Relaxed structures: In0.25Al0.75P/In0.75Al0.25P on GaAs(001)

Each layer is strained to the substrate's lattice, and an alloy is one quasirandom cell.

A superlattice of the two layers (Al22In26P48), relaxed in r2SCAN:
96
Lattice="7.9917 0 0 0 7.9917 0 0 0 34.1326" pbc="T T T"
In 7.95 7.988 0.644
Al 4.028 3.997 0.702
Al 7.958 3.996 0.692
Al 4.033 7.989 0.691
P 1.994 3.995 1.918
P 2.086 0 1.984
P 5.995 3.99 2.087
P 5.904 0.006 2.154
Al 5.982 5.982 3.431
In 2.009 2.014 3.469
Al 5.981 2.009 3.466
In 2.009 5.977 3.466
P 7.874 5.994 4.848
P 4.096 2.004 4.904
P 7.891 1.997 4.883
P 4.115 5.985 4.868
Al 4.041 4.011 6.17
Al 7.941 4.012 6.167
Al 4.044 7.974 6.174
Al 7.944 7.975 6.17
P 2.004 4.094 7.39
P 1.998 7.893 7.409
P 5.995 -0.001 7.547
P 5.982 3.996 7.529
In 2.017 2.007 8.835
Al 5.981 2.008 8.84
Al 2.013 5.983 8.823
Al 5.983 5.983 8.837
P 7.984 5.908 10.108
P 7.883 2.082 10.202
P 4.011 5.998 10.181
P 4.111 1.992 10.274
Al 4.044 4.015 11.529
Al 7.94 4.017 11.532
Al 4.047 7.972 11.552
In 7.93 7.967 11.59
P 1.997 3.999 12.721
P 5.99 4.018 12.937
P 2.112 7.99 12.863
P 5.865 7.977 13.078
In 2.032 2.046 14.308
Al 5.961 2.041 14.319
In 2.035 5.948 14.313
Al 5.961 5.957 14.345
P 7.896 2.005 15.668
P 7.901 5.989 15.675
P 4.097 2.125 15.772
P 4.093 5.868 15.781
In 4.025 0.001 17.154
In 7.962 0.001 17.199
Al 4.027 3.997 17.21
In 7.962 3.997 17.217
P 2.112 4.006 18.592
P 5.878 3.999 18.652
P 2.02 7.981 18.665
P 5.97 7.99 18.723
In 2.063 2.015 20.154
In 5.931 2.016 20.197
In 2.065 5.976 20.198
In 5.934 5.977 20.207
P 0.01 2.009 21.593
P 7.988 5.986 21.635
P 3.986 1.999 21.809
P 4.01 5.993 21.849
Al 4.009 0.019 23.134
In 7.97 0.021 23.127
Al 4.01 3.978 23.131
In 7.97 3.978 23.131
P 2.104 0.001 24.499
P 2.098 3.994 24.482
P 5.878 0.102 24.588
P 5.886 3.894 24.571
In 2.05 2.008 26.013
Al 5.94 2.01 26.007
In 2.056 5.983 26.008
In 5.939 5.984 26.004
P 7.891 1.994 27.347
P 0.004 6.001 27.444
P 4.098 2.087 27.503
P 3.996 5.906 27.603
In 7.98 0.028 28.937
Al 4.008 3.973 28.934
In 7.982 3.972 28.924
In 4.007 0.025 28.979
P 2.108 3.968 30.332
P 5.885 3.989 30.339
P 1.987 0.018 30.476
P 6.006 0.004 30.486
In 5.959 2.044 31.932
In 2.039 5.945 31.926
In 5.96 5.945 31.921
In 2.039 2.04 31.968
P 7.975 2.124 33.418
P 7.983 5.865 33.404
P 4.021 2.003 33.543
P 4.015 5.987 33.529
